Relaxed structures: amorphous SiO2/HfO2 with an oxide layer of 75% Y and 25% Yb

Each slab has the added oxide between SiO2 below and HfO2 above. Learned potentials melted, quenched and relaxed it. DFT then relaxed only its middle, for up to 12 steps.

A slab (Hf24O108Si24Y6Yb2), relaxed in r2SCAN:
164
Lattice="10.5 0 0 0 10.5 0 0 0 29" pbc="T T F"
O 7.79 6.24 5.288
O 4.939 6.402 5.34
O 10.41 6.859 5.278
O 6.233 4.165 5.513
O 9.533 4.225 5.619
O 0.733 9.463 5.649
O 2.525 7.428 5.663
O 2.498 0.951 5.828
Si 6.339 5.727 5.843
O 10.414 1.648 5.935
O 7.831 2.153 5.91
Si 9.263 5.832 5.871
Si 0.988 7.881 5.999
O 5.089 1.95 6.072
Si 1.001 0.464 6.276
Si 9.294 2.764 6.344
Si 6.422 2.822 6.381
Si 3.802 6.824 6.455
Si 3.625 1.691 6.74
O 2.949 3.075 7.227
O 6.349 5.993 7.45
O 4.55 7.909 7.42
O 3.467 5.588 7.488
O 9.305 6.053 7.495
O 0.857 7.606 7.601
O 1.061 4.887 7.838
O 0.977 0.293 7.882
O 7.126 8.416 7.925
O 3.947 0.714 7.973
O 9.174 3.035 7.968
O 6.599 3.22 7.968
Si 2.572 4.368 8.101
Si 0.24 6.236 8.231
Si 5.906 7.375 8.155
O 9.079 9.995 8.613
O 6.504 0.295 8.718
Si 7.905 3.385 8.945
Si 7.565 9.588 8.944
Si 4.978 0.706 9.238
Si 0.111 10.273 9.17
O 2.622 4.514 9.737
O 5.686 7.377 9.767
O 7.845 4.678 9.915
O 0.392 6.12 9.854
O 1.003 9.174 9.879
O 7.981 2.159 10.043
O 5.068 2.064 10.079
O 10.177 0.825 10.38
O 4.281 10.2 10.354
O 7.778 9.94 10.606
Si 1.664 5.461 10.709
Si 8.607 0.875 10.799
Y 2.595 9.009 11.201
Si 6.025 7.114 11.313
Si 7.307 4.615 11.444
O 2.416 6.722 11.412
O 5.973 5.521 11.559
O 7.53 7.536 11.771
Yb 4.484 1.391 11.879
O 1.195 4.517 11.977
O 2.672 2.192 12.101
O 6.837 3.267 12.162
O 4.964 7.859 12.248
O 8.463 1.195 12.431
O 8.522 5.195 12.391
O 10.079 7.359 12.636
Si 8.563 6.795 12.773
O 1.084 9.682 12.806
Si 1.83 3.227 12.968
O 4.092 10.122 13.066
Si 7.427 2.204 13.209
Si 0.094 8.673 13.527
O 6.014 1.491 13.622
Si 4.694 8.73 13.609
O 0.582 2.55 13.732
Y 1.978 6.101 13.725
O 2.797 4.129 13.917
O 9.277 9.396 14.104
O 8.148 6.719 14.343
O 3.528 7.89 14.377
Yb 9.877 1.009 14.5
O 8.274 2.712 14.461
O 6.001 9.01 14.55
O 0.902 7.981 14.766
Y 9.066 4.697 15.057
O 0.478 5.343 15.163
Hf 5.76 0.446 15.329
O 7.713 0.303 15.693
Y 7.988 8.496 15.722
O 0.907 0.063 15.787
Hf 2.331 9.058 15.765
O 3.904 10.405 15.853
O 2.494 7.311 16.904
O 5.742 1.691 17.035
O 9.057 7.004 17.08
O 9.145 4.478 17.318
O 6.182 7.195 17.307
O 9.473 1.754 17.389
Y 0.678 5.826 17.35
O 2.471 4.575 17.476
O 6.071 4.567 17.454
Y 4.231 5.874 17.534
O 9.249 9.662 17.473
O 6.007 9.819 17.477
O 2.383 1.742 17.585
O 2.361 9.741 17.711
Hf 0.66 0.638 17.828
Hf 7.721 0.624 17.779
Hf 4.06 0.628 17.872
Hf 7.604 5.879 17.959
Hf 9.435 3.244 18.969
Hf 2.39 3.295 18.983
Hf 5.87 3.298 18.991
O 0.64 7.376 18.98
Hf 9.423 8.438 19.048
Hf 5.931 8.476 18.99
O 7.582 2.161 19.065
O 4.17 7.395 19.09
Hf 2.405 8.358 19.095
O 4.236 2.141 19.192
O 0.623 2.129 19.254
O 7.7 7.345 19.348
O 0.568 4.607 19.38
O 4.214 4.629 19.455
O 7.686 4.624 19.53
O 0.536 9.885 19.467
O 4.203 9.877 19.467
O 7.67 9.908 19.469
O 2.401 3.478 21.116
O 5.899 3.477 21.116
O 9.4 3.477 21.117
O 2.398 8.727 21.117
O 5.9 8.728 21.119
O 9.4 8.728 21.119
O 2.401 0.753 21.312
O 5.903 0.752 21.311
O 9.4 0.751 21.316
O 2.404 6.003 21.309
O 5.9 6.002 21.312
O 9.401 6.001 21.315
Hf 0.652 4.889 21.6
Hf 4.151 4.888 21.601
Hf 7.649 4.889 21.601
Hf 0.651 10.138 21.603
Hf 4.151 10.14 21.601
Hf 7.65 10.138 21.605
Hf 2.402 2.225 22.699
Hf 5.901 2.223 22.699
Hf 9.401 2.224 22.701
Hf 2.402 7.473 22.699
Hf 5.9 7.473 22.701
Hf 9.402 7.473 22.701
O 0.651 1.076 23.126
O 4.152 1.077 23.125
O 7.65 1.076 23.13
O 0.651 3.515 23.07
O 4.151 3.517 23.072
O 7.647 3.515 23.071
O 0.654 6.324 23.125
O 4.152 6.326 23.128
O 7.649 6.327 23.125
O 0.651 8.763 23.074
O 4.147 8.767 23.071
O 7.65 8.766 23.077

A slab (Hf24O108Si24Y6Yb2), relaxed in r2SCAN:
164
Lattice="10.5 0 0 0 10.5 0 0 0 29" pbc="T T F"
O 8.519 3.264 5.243
O 7.074 5.351 5.172
O 4.987 6.878 5.332
O 9.658 9.838 5.364
O 0.181 1.954 5.511
O 0.359 4.674 5.524
O 10.15 7.222 5.535
O 5.812 2.971 5.61
O 3.707 4.437 5.647
O 2.232 6.563 5.602
O 7.643 7.976 5.613
Si 7.146 3.866 5.841
Si 6.57 6.749 5.822
Si 9.993 3.36 5.935
Si 3.713 6.039 5.995
Si 9.18 8.419 6.039
Si 0.732 6.16 6.103
Si 0.029 0.477 6.163
O 3.584 1.677 6.255
Si 4.358 3.107 6.344
O 1.559 10.446 6.371
Si 2.772 0.63 7.214
O 6.54 6.491 7.411
O 9.819 3.483 7.546
O 7.267 3.893 7.465
O 9.779 0.637 7.608
O 3.912 6.239 7.599
O 0.684 6.24 7.733
O 9.44 8.628 7.658
O 3.672 9.899 7.815
O 4.418 3.445 7.914
O 2.139 1.494 8.442
Si 8.556 4.02 8.42
Si 5.299 6.483 8.423
O 8.817 5.601 8.743
Si 9.726 9.904 8.684
O 6.048 10.296 8.698
Si 4.732 9.418 8.909
Si 10.36 6.149 9.118
O 5.182 7.898 9.116
O 6.264 2.24 9.449
Si 5.142 3.536 9.362
O 5.597 5.163 9.386
O 0.582 10.116 9.54
O 8.416 0.055 9.569
Si 6.877 0.726 9.726
Si 1.302 1.097 9.792
O 8.492 3.237 9.839
O 10.494 7.552 9.991
O 0.609 5.078 10.113
O 0.268 2.223 10.269
O 3.963 9.674 10.262
O 4.113 3.31 10.535
Si 9.435 2.721 11.038
O 2.185 0.82 11.136
O 6.464 0.36 11.283
Si 2.98 9.952 11.446
Si 0.472 7.971 11.54
Si 0.594 4.975 11.744
O 1.984 8.698 11.748
O 9.681 4.087 12.012
O 8.963 1.7 12.198
O 9.886 8.922 12.179
O 0.552 6.509 12.31
O 1.606 4.059 12.539
Si 5.598 0.74 12.598
Y 3.787 3.771 12.563
O 4.115 10.329 12.604
O 4.427 5.758 12.729
O 5.326 2.24 12.958
Yb 8.763 10.097 13.405
O 6.476 0.118 13.865
O 5.534 7.982 13.902
Si 4.735 6.552 14.043
Y 9.635 2.824 14.061
O 10.223 0.781 14.623
Y 3.934 9.314 14.6
O 3.397 7.042 14.927
O 4.067 0.985 14.963
O 3.516 3.766 14.964
O 5.811 5.803 15.049
O 8.51 8.845 15.007
O 7.811 2.279 15.303
O 1.901 9.439 15.307
Hf 6.15 1.082 15.699
Si 3.55 2.333 15.671
Y 6.885 7.827 15.717
O 10.201 3.477 16.047
Hf 0.797 0.317 16.201
O 2.053 2.071 16.313
Y 1.638 7.467 16.304
O 5.442 9.523 16.317
O 4.894 2.483 16.65
Y 5.099 4.772 16.745
Hf 8.642 2.642 17.184
O 0.363 9.132 17.337
O 7.176 0.96 17.404
O 0.546 5.829 17.412
Hf 1.3 3.86 17.466
O 10.066 1.193 17.619
O 7.082 3.923 17.576
O 6.379 6.566 17.627
O 3.225 7.702 17.748
O 3.094 4.969 17.768
O 3.406 0.109 17.968
Hf 4.641 9.055 18.227
O 10.112 3.773 18.594
O 6.725 9.018 18.674
O 1.954 2.517 18.958
O 8.99 7.5 19.212
Hf 10.447 9.002 19.244
Hf 6.955 0.487 19.339
Hf 10.229 5.827 19.308
Hf 3.088 6.371 19.341
Hf 3.504 1.353 19.445
O 5.371 2.19 19.406
O 8.174 2.25 19.387
Hf 6.838 7.111 19.427
Hf 6.717 3.708 19.494
O 1.203 7.468 19.495
Yb 10.438 1.829 19.615
O 4.807 7.562 19.681
O 5.186 4.991 19.875
O 8.263 5.118 19.94
O 8.774 10.236 19.941
O 4.983 10.296 19.944
O 1.293 10.418 19.94
O 1.54 5.043 19.971
O 3.266 1.058 21.557
O 6.772 1.055 21.556
O 10.269 1.058 21.56
O 3.266 6.309 21.558
O 6.771 6.305 21.554
O 10.272 6.306 21.554
O 6.77 3.778 21.747
O 6.771 9.027 21.75
O 3.27 3.779 21.753
O 10.271 3.778 21.756
O 3.269 9.031 21.756
O 10.269 9.029 21.75
Hf 1.52 4.894 22.042
Hf 5.02 4.893 22.038
Hf 8.52 4.893 22.037
Hf 1.518 10.145 22.042
Hf 5.02 10.143 22.039
Hf 8.52 10.145 22.041
Hf 3.27 2.307 23.142
Hf 6.769 2.307 23.14
Hf 10.269 2.307 23.146
Hf 3.268 7.557 23.144
Hf 6.77 7.555 23.14
Hf 10.269 7.556 23.14
O 1.519 1.012 23.517
O 5.019 1.01 23.511
O 8.52 1.012 23.516
O 1.517 6.262 23.517
O 5.021 6.26 23.512
O 8.521 6.261 23.51
O 1.52 3.455 23.57
O 5.021 3.452 23.565
O 8.516 3.455 23.567
O 1.517 8.705 23.568
O 5.02 8.702 23.566
O 8.518 8.703 23.567

A slab (Hf24O108Si24Y6Yb2), relaxed in r2SCAN:
164
Lattice="10.5 0 0 0 10.5 0 0 0 29" pbc="T T F"
O 1.726 0.815 5.274
O 8.563 4.352 5.328
O 8.873 7.211 5.407
O 9.904 9.843 5.396
O 4.494 1.259 5.473
O 7.326 1.817 5.598
O 9.898 2.016 5.633
O 2.766 3.223 5.655
Si 0.227 0.651 5.936
O 5.592 3.574 5.88
O 6.58 5.995 5.937
Si 2.967 1.622 5.966
Si 8.563 2.838 6.014
Si 8.208 5.837 5.984
Si 5.797 2.002 6.141
O 1.761 5.754 6.16
Si 9.53 8.482 6.223
Si 2.728 4.519 6.609
Si 5.654 4.928 6.745
O 0.451 7.987 6.777
O 4.114 5.325 6.87
Si 1.43 6.865 7.311
O 8.553 8.902 7.436
O 0.432 0.506 7.552
O 2.876 1.287 7.561
O 8.455 3.114 7.627
O 8.64 5.703 7.555
O 5.712 1.647 7.712
O 2.737 7.598 7.941
O 2.188 3.916 8.024
O 6.353 4.644 8.191
Si 7.969 4.474 8.402
Si 1.719 0.686 8.536
O 0.811 6.047 8.563
Si 8.082 9.222 8.934
O 6.681 10.021 8.854
O 2 9.734 9.114
Si 5.878 0.953 9.167
Si 1.939 4.988 9.231
Si 2.497 8.245 9.48
O 9.191 10.059 9.729
O 4.487 0.439 9.784
O 8.607 4.385 9.836
O 3.452 5.47 9.797
O 7.756 7.834 9.761
O 1.478 1.58 9.873
O 6.314 2.068 10.329
O 3.848 8.503 10.354
O 1.455 7.549 10.486
O 1.619 4.4 10.747
Si 4.107 9.961 11.015
Si 3.271 4.78 11.306
Si 7.953 7.583 11.326
Si 9.42 10.205 11.325
Si 1.539 1.001 11.402
Si 8.413 4.591 11.399
O 4.387 3.608 11.572
O 8.761 6.193 11.646
O 0.48 10.306 11.623
Si 5.915 2.912 11.722
O 2.932 0.284 11.778
O 6.912 4.244 11.774
O 9.022 8.68 11.914
O 8.569 0.865 11.973
O 9.662 3.945 12.143
Y 0.725 6.359 12.066
O 5.225 9.733 12.137
O 6.708 7.561 12.325
O 1.178 2.191 12.418
O 2.887 5.734 12.541
O 6.234 2.184 13.134
Si 0.13 3.15 13.193
Si 5.897 8.744 13.223
O 7.136 9.609 13.816
O 0.385 7.327 13.905
Hf 8.068 0.955 13.969
O 0.947 4.258 14.034
Yb 8.924 8.242 14.245
O 9.702 2.362 14.262
O 5.03 7.939 14.277
O 9.563 10.163 14.592
Y 2.478 6.095 14.89
O 4.408 4.98 15.304
O 7.227 1.488 15.631
Y 5.747 3.175 15.677
Y 5.926 6.511 15.767
Y 0.882 9.794 15.808
O 7.22 4.723 15.944
O 7.845 7.73 15.905
Yb 0.617 3.129 16.025
O 1.748 1.249 16.054
O 2.232 8.004 16.109
O 1.65 4.991 16.543
O 9.452 3.095 17.441
O 9.53 9.651 17.444
O 4.079 2.859 17.486
Y 8.01 1.077 17.685
O 9.298 6.31 17.749
O 3.864 6.405 17.748
O 4.048 9.947 17.675
O 6.719 2.967 17.771
O 6.661 6.437 17.849
O 6.818 9.723 17.784
Hf 8.006 4.665 17.924
Hf 8.096 8.112 17.937
O 1.572 9.901 17.906
Hf 2.781 1.129 18.035
O 1.577 2.874 18.009
Hf 2.918 4.526 18.033
Hf 2.932 8.275 17.999
O 9.564 1.107 19.309
Hf 0.06 2.849 19.318
Hf 5.454 2.84 19.31
Hf 0.097 9.857 19.272
Hf 5.482 9.91 19.259
Hf 0.017 6.335 19.367
Hf 5.357 6.413 19.361
O 4.27 1.183 19.457
O 4.342 4.577 19.508
O 1.547 7.897 19.506
O 9.501 8.14 19.535
O 4.333 8.188 19.517
O 9.493 4.555 19.56
O 1.589 4.87 19.594
O 6.782 1.131 19.711
O 6.855 4.657 19.71
O 1.57 1.087 19.752
O 6.836 8.094 19.752
O 0.424 2.874 21.375
O 5.674 2.874 21.381
O 0.422 6.376 21.376
O 5.671 6.377 21.381
O 0.421 9.874 21.376
O 5.67 9.875 21.382
O 2.953 2.875 21.575
O 8.201 2.876 21.578
O 2.95 6.375 21.575
O 8.199 6.378 21.579
O 2.949 9.876 21.576
O 8.198 9.876 21.579
Hf 1.838 1.126 21.859
Hf 7.088 1.127 21.867
Hf 1.84 4.624 21.86
Hf 7.089 4.626 21.865
Hf 1.837 8.125 21.86
Hf 7.086 8.127 21.868
Hf 4.424 2.874 22.965
Hf 9.676 2.875 22.963
Hf 4.422 6.374 22.965
Hf 9.675 6.376 22.962
Hf 4.421 9.875 22.966
Hf 9.675 9.875 22.963
O 0.47 1.126 23.331
O 5.719 1.125 23.338
O 0.47 4.623 23.33
O 5.719 4.625 23.335
O 0.47 8.126 23.333
O 5.718 8.125 23.34
O 3.277 1.126 23.388
O 8.529 1.126 23.391
O 3.278 4.625 23.389
O 8.531 4.628 23.39
O 3.277 8.125 23.387
O 8.53 8.127 23.392

A slab (Hf24O108Si24Y6Yb2), relaxed in r2SCAN:
164
Lattice="10.5 0 0 0 10.5 0 0 0 29" pbc="T T F"
O 9.453 1.031 5.336
O 2.692 1.472 5.348
O 0.976 9.902 5.328
O 9.105 8.671 5.534
O 3.424 9.337 5.521
O 3.265 4.152 5.57
O 4.354 6.725 5.594
O 8.498 3.562 5.717
Si 9.963 10.041 5.847
Si 2.359 10.477 5.943
O 0.69 3.065 5.966
O 5.934 4.643 6.005
Si 9.647 2.476 6.13
Si 2.338 2.895 6.098
O 8.193 6.123 6.061
Si 4.397 5.188 6.209
Si 4.208 8.184 6.341
Si 7.524 4.675 6.445
O 5.645 8.907 6.619
Si 8.807 7.499 6.667
O 10.143 7.243 7.531
O 9.979 10.101 7.469
O 2.252 0.192 7.575
O 9.347 2.107 7.694
O 2.799 2.696 7.655
O 3.351 7.867 7.694
O 7.481 0.161 7.821
O 3.961 5.355 7.777
O 7.769 8.031 7.774
Si 6.704 9.219 7.804
O 7.533 4.379 8.032
Si 9.003 0.622 8.251
Si 2.952 1.328 8.519
Si 3.072 6.487 8.529
O 1.5 6.109 8.662
O 4.458 0.77 8.783
Si 10.484 6.696 9.01
O 5.879 9.154 9.195
Si 7.813 4.901 9.529
O 9.26 5.675 9.478
O 9.288 0.602 9.808
O 2.398 1.874 9.943
O 6.414 5.7 9.989
O 3.856 6.436 9.985
Si 5.051 10.437 10.14
O 0.047 7.836 10.159
O 7.88 3.64 10.547
O 4.352 3.822 10.458
Si 4.889 5.348 10.659
O 4.049 9.331 10.825
Si 3.491 2.537 10.97
O 6.407 10.41 11.161
Si 9.651 0.848 11.334
O 4.446 1.284 11.306
Y 6.1 8.045 11.293
O 8.208 7.981 11.426
O 0.261 1.987 11.593
Si 9.768 8.236 11.559
O 10.053 9.903 11.949
O 8.356 1.499 12.087
Si 7.877 3.1 12.073
O 5.091 5.769 12.198
O 2.634 3.026 12.286
Si 1.33 2.152 12.806
O 6.471 2.849 12.803
O 0.064 7.722 12.842
Yb 3.637 10.088 12.753
O 8.952 3.999 12.868
Hf 6.548 0.552 13.143
O 1.838 0.671 13.155
O 5.487 8.935 13.214
O 4.793 0.958 14.023
Y 4.941 4.181 14.003
O 2.587 8.685 13.995
Hf 0.697 9.237 14.018
O 0.609 2.957 14.062
Si 9.69 3.869 14.311
O 7.741 0.03 14.503
Y 4.418 7.576 14.731
O 3.547 5.601 14.829
O 10.046 5.221 14.999
O 6.201 5.682 14.982
O 0.226 0.486 15.055
O 8.732 2.884 15.213
O 3.193 2.787 15.516
O 6.008 2.702 15.649
O 10.247 8.48 15.556
Hf 4.478 1.263 16.024
O 4.467 9.654 15.981
Hf 1.253 1.898 16.131
Si 7.502 2.779 16.285
Y 9.025 10.241 16.291
Yb 2.947 4.818 16.693
Y 10.172 6.571 16.659
Hf 6.428 5.845 16.874
O 5.062 7.382 16.942
O 1.011 3.683 17.075
O 2.704 0.987 17.203
O 7.755 1.463 17.171
O 8.038 6.936 17.197
O 7.608 4.086 17.266
O 1.935 6.71 17.263
Si 5.035 8.991 17.379
O 0.116 1.052 17.515
O 6.631 9.37 17.521
O 4.999 4.644 17.699
O 5.109 0.889 17.945
O 10.377 7.953 18.523
O 3.865 9.147 18.566
O 9.744 5.192 18.665
O 2.839 4.28 18.785
O 8.827 10.212 18.78
Hf 6.894 0.593 18.872
Hf 1.737 7.73 18.942
Hf 3.252 0.661 19.145
Hf 0.861 4.056 19.085
Y 8.187 7.995 19.101
Hf 8.192 4.127 19.28
Hf 10.37 0.815 19.425
O 9.695 2.723 19.529
Hf 4.563 4.051 19.605
O 1.606 2.099 19.729
O 6.908 2.537 19.735
O 6.91 5.697 19.692
O 1.532 9.82 19.688
O 4.287 2.227 19.825
O 1.462 5.987 19.866
O 6.679 9.438 19.93
O 3.014 0.689 21.412
O 8.264 0.688 21.413
O 3.013 4.183 21.41
O 8.263 4.185 21.415
O 3.012 7.688 21.407
O 8.261 7.686 21.413
O 0.486 0.691 21.608
O 5.735 0.684 21.601
O 0.484 4.187 21.606
O 5.735 4.181 21.607
O 0.484 7.688 21.608
O 5.734 7.682 21.604
Hf 1.603 2.439 21.896
Hf 6.853 2.433 21.895
Hf 1.598 5.936 21.891
Hf 6.849 5.932 21.895
Hf 1.6 9.439 21.894
Hf 6.851 9.434 21.894
Hf 4.268 0.682 22.995
Hf 9.516 0.688 22.999
Hf 4.264 4.18 22.996
Hf 9.516 4.185 22.999
Hf 4.262 7.682 22.993
Hf 9.512 7.685 22.998
O 0.164 2.439 23.424
O 2.972 2.437 23.371
O 5.414 2.429 23.42
O 8.222 2.436 23.371
O 0.16 5.935 23.42
O 2.968 5.938 23.363
O 5.409 5.931 23.419
O 8.218 5.939 23.37
O 0.161 9.438 23.419
O 2.97 9.434 23.367
O 5.412 9.433 23.417
O 8.219 9.436 23.37

A slab (Hf24O108Si24Y6Yb2), relaxed in r2SCAN:
164
Lattice="10.5 0 0 0 10.5 0 0 0 29" pbc="T T F"
O 9.097 1.572 5.068
O 8.231 4.339 5.157
O 7.171 6.848 5.159
O 8.261 9.441 5.214
O 0.413 10.182 5.458
Si 9.341 0.075 5.72
O 5.529 4.785 5.829
Si 7.1 5.345 5.839
Si 7.196 8.347 5.846
O 3.192 10.084 5.809
Si 8.939 3.014 5.86
O 5.653 8.899 5.864
O 5.599 0.946 6.043
O 2.897 3.779 6.282
O 10.487 3.394 6.371
Si 4.717 10.113 6.429
Si 1.708 10.411 6.441
O 1.726 1.472 6.88
O 7.702 2.66 6.884
Si 1.526 3.075 6.945
Si 4.393 4.19 6.887
Si 6.295 1.896 7.181
O 9.164 0.213 7.337
O 7.541 5.536 7.398
O 7.702 8.119 7.376
O 5.116 2.912 7.583
O 1.435 9.415 7.698
O 4.487 10.1 8.038
O 4.138 5.215 8.12
Si 7.386 6.855 8.342
O 6.744 0.899 8.372
O 1.603 3.578 8.478
Si 8.28 0.438 8.658
O 5.848 6.997 8.841
Si 1.324 9.581 9.282
Si 4.735 5.954 9.435
O 8.974 1.63 9.526
O 8.511 6.989 9.514
O 8.412 9.614 9.548
O 0.859 0.572 9.6
Si 4.208 10.091 9.659
O 3.857 1.14 9.991
O 0.314 8.429 9.955
O 2.75 9.267 9.964
Si 1.576 3.845 10.068
Si 9.146 8.332 10.171
O 3.627 6.725 10.264
O 5.517 4.896 10.421
O 1.227 5.326 10.432
Si 10.28 1.395 10.474
O 5.226 9.529 10.736
O 0.351 2.914 10.76
O 2.961 3.396 10.779
Si 3.763 2.095 11.287
Yb 1.899 7.04 11.251
O 8.827 8.444 11.741
O 9.959 0.68 11.834
O 5.245 2.4 11.874
Si 5.742 5.317 11.986
O 9.559 5.858 11.971
O 6.102 6.929 11.96
Y 9.289 3.793 12.393
O 2.863 1.392 12.453
O 7.211 4.83 12.597
O 7.846 2.107 12.688
Hf 8.062 6.781 12.741
Y 5.069 8.793 12.739
O 2.992 7.716 13.041
Y 8.399 10.309 13.015
Si 6.285 2.022 13.072
O 4.614 5.007 13.059
O 6.191 0.394 13.414
O 7.099 8.426 13.77
Si 2.664 0.77 13.934
O 1.068 6.234 13.873
O 1.167 0.186 14.052
O 3.806 10.146 14.223
O 10.074 4.108 14.343
Si 2.323 7.156 14.438
O 5.862 2.7 14.496
O 8.939 6.519 14.597
O 9.473 9.417 14.741
Si 10.328 5.622 14.802
O 2.963 1.859 15.131
Y 5.008 4.9 15.161
O 1.5 8.358 15.221
Si 0.527 9.662 15.151
O 3.328 6.311 15.356
Y 5.171 0.806 15.513
Y 7.78 8.111 15.785
O 6.334 6.317 16.303
O 0.235 5.827 16.374
O 6.394 9.758 16.393
O 0.505 10.349 16.602
O 4.673 3.436 16.938
Yb 2.605 2.711 16.997
O 4.864 0.961 17.909
O 2.108 4.563 18.037
Hf 0.95 6.341 18.131
O 7.586 8.04 18.095
O 2.196 0.999 18.186
O 7.378 1.155 18.205
O 2.259 8.024 18.156
O 10.27 8.058 18.213
O 7.14 4.461 18.253
Hf 6.237 6.412 18.29
O 5.056 8.077 18.278
Hf 6.025 2.728 18.364
Hf 1.018 9.707 18.384
Hf 6.128 9.819 18.414
O 9.668 2.829 19.316
O 4.591 5.927 19.398
O 9.889 5.916 19.358
Hf 8.829 8.065 19.639
O 9.904 10.086 19.552
Hf 3.464 1.028 19.717
Hf 8.687 1.18 19.716
O 4.551 2.878 19.651
Hf 8.592 4.438 19.703
Hf 3.578 7.99 19.657
Hf 3.173 4.487 19.752
O 4.635 9.848 19.892
O 2.109 6.292 20.131
O 7.432 6.383 20.105
O 7.426 9.713 20.102
O 2.167 2.751 20.245
O 7.243 2.762 20.217
O 2.152 9.743 20.155
O 3.286 1.027 21.796
O 8.538 1.034 21.803
O 3.288 4.531 21.797
O 8.538 4.525 21.802
O 3.288 8.029 21.801
O 8.537 8.029 21.802
O 0.759 1.028 21.991
O 6.01 1.03 21.992
O 0.76 4.53 21.994
O 6.01 4.528 21.995
O 0.759 8.029 21.995
O 6.011 8.028 21.996
Hf 1.874 2.779 22.278
Hf 7.128 2.779 22.288
Hf 1.875 6.28 22.283
Hf 7.125 6.278 22.285
Hf 1.875 9.779 22.282
Hf 7.125 9.78 22.283
Hf 4.538 1.027 23.381
Hf 9.791 1.029 23.386
Hf 4.538 4.527 23.384
Hf 9.79 4.528 23.387
Hf 4.539 8.027 23.385
Hf 9.79 8.028 23.386
O 0.438 2.778 23.807
O 3.244 2.78 23.751
O 5.686 2.776 23.81
O 8.495 2.782 23.765
O 0.437 6.279 23.809
O 3.244 6.279 23.758
O 5.686 6.277 23.81
O 8.495 6.28 23.758
O 0.437 9.779 23.809
O 3.244 9.783 23.756
O 5.685 9.778 23.807
O 8.495 9.782 23.756

A slab (Hf24O108Si24Y6Yb2), relaxed in r2SCAN:
164
Lattice="10.5 0 0 0 10.5 0 0 0 29" pbc="T T F"
O 8.393 4.509 5.038
O 8.244 7.063 5.028
O 7.973 9.884 5.112
O 0.347 5.81 5.249
O 7.394 2.097 5.38
O 5.726 4.216 5.513
O 3.001 4.612 5.542
Si 9.213 5.822 5.564
O 9.852 1.128 5.716
Si 7.237 3.66 5.816
Si 8.248 0.815 5.888
Si 8.273 8.459 5.869
O 0.649 3.451 5.959
O 4.195 2.248 6.149
Si 1.443 4.853 6.052
Si 4.308 3.884 6.236
O 9.821 8.393 6.306
Si 0.405 1.994 6.596
O 1.873 1.411 6.847
O 1.326 9.439 7.116
Si 3.43 1.327 7.236
O 9.158 5.789 7.191
O 7.431 8.527 7.285
O 3.8 10.243 7.341
O 7.784 0.582 7.442
O 7.485 3.846 7.429
O 1.698 5.361 7.583
Si 0.031 8.687 7.709
O 4.382 4.26 7.84
O 3.086 7.684 7.903
O 10.147 2.132 7.992
Si 2.68 9.255 7.964
Si 8.338 4.94 8.287
Si 7.905 9.722 8.323
Si 1.965 6.646 8.522
O 0.535 7.417 8.579
O 3.798 1.893 8.709
O 9.495 9.501 8.653
O 7.283 5.821 9.095
Si 4.461 3.294 9.156
Si 10.274 2.908 9.431
O 9.265 4.195 9.369
O 2.401 9.739 9.524
O 1.232 3.619 9.657
O 7.12 9.639 9.738
O 5.887 2.972 9.87
O 2.312 6.123 9.976
O 3.656 3.975 10.378
O 5.796 7.381 10.391
Si 2.18 4.6 10.505
O 9.981 1.952 10.65
Si 6.943 6.235 10.614
Si 6.057 8.924 10.736
O 4.737 9.823 10.657
Si 3.174 10.137 10.888
O 3.067 1.194 11.362
Si 6.194 3.395 11.416
O 8.229 6.792 11.373
O 6.291 5.003 11.463
O 1.73 4.829 12.023
O 7.421 2.63 12.104
O 2.711 9.243 12.185
O 6.371 8.838 12.366
O 4.981 2.859 12.46
Y 9.652 1.676 12.672
Si 3.641 1.89 12.721
Y 9.574 6.401 12.907
O 0.501 7.915 12.868
O 8.026 0.189 12.968
O 0.556 0.117 13.144
Si 1.333 9.223 13.209
O 2.448 2.735 13.412
O 10.445 3.903 13.471
Si 1.596 4.133 13.496
Si 7.421 9.319 13.532
O 4.353 0.797 13.678
Yb 6.53 1.552 13.766
Yb 4.287 9.028 14.088
O 8.449 8.269 14.204
O 8.283 5.416 14.363
O 2.125 5.14 14.603
O 2.155 9.043 14.627
O 8.219 2.34 14.696
O 6.359 9.824 14.69
O 4.879 7.135 14.914
Hf 9.204 3.879 15.275
Y 6.704 6.112 15.737
O 0.479 3.283 15.937
Y 3.283 6.111 16.09
O 4.223 9.544 16.139
Hf 9.167 8.693 16.171
O 10.362 7.104 16.371
O 5.101 4.993 16.602
Y 2.193 9.974 16.719
O 0.018 10.145 16.703
O 8 10.355 16.716
O 8.365 4.592 16.933
O 7.393 7.863 16.881
Hf 6.048 9.621 16.889
O 2.334 1.589 17.615
O 5.496 0.825 17.731
Hf 1.075 3.154 17.738
O 2.322 7.582 17.791
O 2.797 4.542 17.987
Hf 9.342 0.425 18.229
Hf 0.284 7.066 18.308
O 9.361 8.52 18.332
O 9.706 2.447 18.38
O 0.322 4.952 18.537
O 5.504 8.397 18.472
Y 5.198 4.533 18.663
O 6.973 5.789 18.748
Hf 8.559 4.422 18.909
O 2.506 9.885 18.942
O 7.011 3.065 19.07
Hf 7.593 7.645 19.202
Hf 3.718 8.355 19.391
O 7.703 10.407 19.403
Hf 2.926 1.286 19.525
Hf 6.237 1.251 19.455
O 9.194 6.348 19.653
O 10.47 0.042 19.78
O 4.501 2.618 19.784
Hf 2.148 5.064 19.795
O 4.018 6.304 19.764
O 1.683 2.933 19.871
O 1.255 6.854 20.22
O 4.657 10.223 20.192
O 6.508 7.414 20.919
O 8.853 8.337 21.133
O 8.471 4.201 21.247
O 3.238 4.72 21.448
Hf 9.663 10.25 21.522
O 3.255 1.341 21.608
O 5.869 1.339 21.557
O 8.576 1.443 21.585
O 5.766 4.785 21.567
O 3.305 8.19 21.572
O 0.484 4.813 21.791
Hf 10.314 6.809 21.773
Hf 4.746 3.067 21.944
Hf 4.852 6.6 21.974
O 0.556 1.154 22.115
Hf 9.914 3.011 22.05
O 0.578 8.758 22.321
Hf 4.652 10.28 22.286
Hf 7.427 8.022 22.645
O 5.451 8.548 22.775
Hf 7.338 4.713 22.969
O 8.73 6.446 22.981
Hf 7.206 1.4 23.122
Hf 2.032 4.816 23.093
O 8.166 9.921 23.084
Hf 2.272 8.162 23.23
Hf 2.131 1.536 23.254
O 3.379 3.137 23.484
O 6.099 3.152 23.452
O 3.457 6.428 23.493
O 6.301 6.387 23.471
O 1.002 6.571 23.535
O 8.575 3.07 23.603
O 0.901 3.146 23.656
O 2.833 10.117 23.679
O 5.59 0.457 23.861
